Relaxed crystal structures

Sr2CaTeO6 (Fm-3m), relaxed in r2SCAN:
{"group": "Fm-3m", "cell": {"a": 8.25}, "sites": [["Sr", "8c", 0.25, 0.25, 0.25], ["Ca", "4a", 0, 0, 0], ["Te", "4b", 0.5, 0.5, 0.5], ["O", "24e", 0.2684, 0, 0]]}

Sr2MgUO6 (C2/m), relaxed in r2SCAN:
{"group": "C2/m", "cell": {"a": 10.083, "b": 5.78, "c": 5.84, "beta": 125.86}, "sites": [["Sr", "4i", 0.2521, 0, 0.7411], ["Mg", "2a", 0, 0, 0], ["U", "2d", 0, 0.5, 0.5], ["O", "4i", 0.2528, 0, 0.1718], ["O", "8j", 0.0443, 0.2507, 0.2951]]}

BaSr2WO6 (R3), relaxed in r2SCAN:
{"group": "R3", "cell": {"a": 6.094, "c": 14.379}, "sites": [["Sr", "3a", 0, 0, 0], ["W", "3a", 0, 0, 0.4997], ["Ba", "3a", 0, 0, 0.2508], ["Sr", "3a", 0, 0, 0.7336], ["O", "9b", 0.6178, 0.8972, 0.0916], ["O", "9b", 0.3846, 0.1226, 0.914]]}

CsSr2TcO6 (R3), relaxed in r2SCAN:
{"group": "R3", "cell": {"a": 6.14, "c": 14.484}, "sites": [["Sr", "3a", 0, 0, 0], ["Tc", "3a", 0, 0, 0.4985], ["Cs", "3a", 0, 0, 0.2454], ["Sr", "3a", 0, 0, 0.7278], ["O", "9b", 0.6076, 0.8886, 0.0927], ["O", "9b", 0.3872, 0.1658, 0.9122]]}

CsSr2TcO6 (I-4), relaxed in r2SCAN:
{"group": "I-4", "cell": {"a": 5.952, "c": 8.782}, "sites": [["Sr", "2a", 0, 0, 0], ["Tc", "2b", 0, 0, 0.5], ["Cs", "2c", 0, 0.5, 0.25], ["Sr", "2d", 0, 0.5, 0.75], ["O", "4e", 0, 0, 0.2812], ["O", "8g", 0.3425, 0.2318, 0.0261]]}

Sr2HfZrO6 (Fm-3m), relaxed in r2SCAN:
{"group": "Fm-3m", "cell": {"a": 8.265}, "sites": [["Sr", "8c", 0.25, 0.25, 0.25], ["Zr", "4a", 0, 0, 0], ["Hf", "4b", 0.5, 0.5, 0.5], ["O", "24e", 0.2509, 0, 0]]}

Sr2HfZrO6 (Fm-3m), relaxed in HSE06:
{"group": "Fm-3m", "cell": {"a": 8.256}, "sites": [["Sr", "8c", 0.25, 0.25, 0.25], ["Zr", "4a", 0, 0, 0], ["Hf", "4b", 0.5, 0.5, 0.5], ["O", "24e", 0.2505, 0, 0]]}

RaSr2WO6 (R3m), relaxed in r2SCAN:
{"group": "R3m", "cell": {"a": 6.15, "c": 14.711}, "sites": [["Sr", "3a", 0, 0, 0], ["W", "3a", 0, 0, 0.502], ["Ra", "3a", 0, 0, 0.249], ["Sr", "3a", 0, 0, 0.7275], ["O", "9b", 0.6316, 0.8158, 0.0979], ["O", "9b", 0.3812, 0.1906, 0.9182]]}

CsSr2NpO6 (R3m), relaxed in r2SCAN:
{"group": "R3m", "cell": {"a": 6.354, "c": 15.259}, "sites": [["Sr", "3a", 0, 0, 0], ["Np", "3a", 0, 0, 0.5016], ["Cs", "3a", 0, 0, 0.2488], ["Sr", "3a", 0, 0, 0.7206], ["O", "9b", 0.6322, 0.8161, 0.0928], ["O", "9b", 0.3818, 0.1909, 0.9192]]}

Sr2CaWO6 (R3m), relaxed in r2SCAN:
{"group": "R3m", "cell": {"a": 5.838, "c": 14.382}, "sites": [["Ca", "3a", 0, 0, 0], ["W", "3a", 0, 0, 0.5016], ["Sr", "3a", 0, 0, 0.2411], ["Sr", "3a", 0, 0, 0.7412], ["O", "9b", 0.6468, 0.8234, 0.0952], ["O", "9b", 0.3632, 0.1816, 0.9155]]}

RaSr2TeO6 (R3m), relaxed in r2SCAN:
{"group": "R3m", "cell": {"a": 6.121, "c": 14.721}, "sites": [["Sr", "3a", 0, 0, 0], ["Te", "3a", 0, 0, 0.5015], ["Ra", "3a", 0, 0, 0.2497], ["Sr", "3a", 0, 0, 0.7352], ["O", "9b", 0.631, 0.8155, 0.0933], ["O", "9b", 0.375, 0.1875, 0.9133]]}

RaSr2TeO6 (I-4), relaxed in r2SCAN:
{"group": "I-4", "cell": {"a": 6.022, "c": 8.668}, "sites": [["Sr", "2a", 0, 0, 0], ["Te", "2b", 0, 0, 0.5], ["Ra", "2c", 0, 0.5, 0.25], ["Sr", "2d", 0, 0.5, 0.75], ["O", "4e", 0, 0, 0.2763], ["O", "8g", 0.3329, 0.226, 0.0118]]}

RaSr2TeO6 (Imm2), relaxed in r2SCAN:
{"group": "Imm2", "cell": {"a": 5.957, "b": 6.215, "c": 8.647}, "sites": [["Sr", "2a", 0, 0, 0], ["Te", "2a", 0, 0, 0.4946], ["Ra", "2b", 0, 0.5, 0.2503], ["Sr", "2b", 0, 0.5, 0.7878], ["O", "2a", 0, 0, 0.2712], ["O", "2a", 0, 0, 0.7175], ["O", "8e", 0.2673, 0.2843, 0.9891]]}

Sr2CaUO6 (C2/m), relaxed in r2SCAN:
{"group": "C2/m", "cell": {"a": 10.388, "b": 5.998, "c": 6.027, "beta": 125.15}, "sites": [["Sr", "4i", 0.2494, 0, 0.7277], ["Ca", "2a", 0, 0, 0], ["U", "2d", 0, 0.5, 0.5], ["O", "4i", 0.2686, 0, 0.1584], ["O", "8j", 0.0632, 0.2602, 0.3282]]}

RaSr2TeO6 (R3), relaxed in r2SCAN:
{"group": "R3", "cell": {"a": 6.126, "c": 14.582}, "sites": [["Sr", "3a", 0, 0, 0], ["Te", "3a", 0, 0, 0.5003], ["Ra", "3a", 0, 0, 0.2501], ["Sr", "3a", 0, 0, 0.7364], ["O", "9b", 0.6216, 0.8845, 0.0911], ["O", "9b", 0.3791, 0.1387, 0.9126]]}
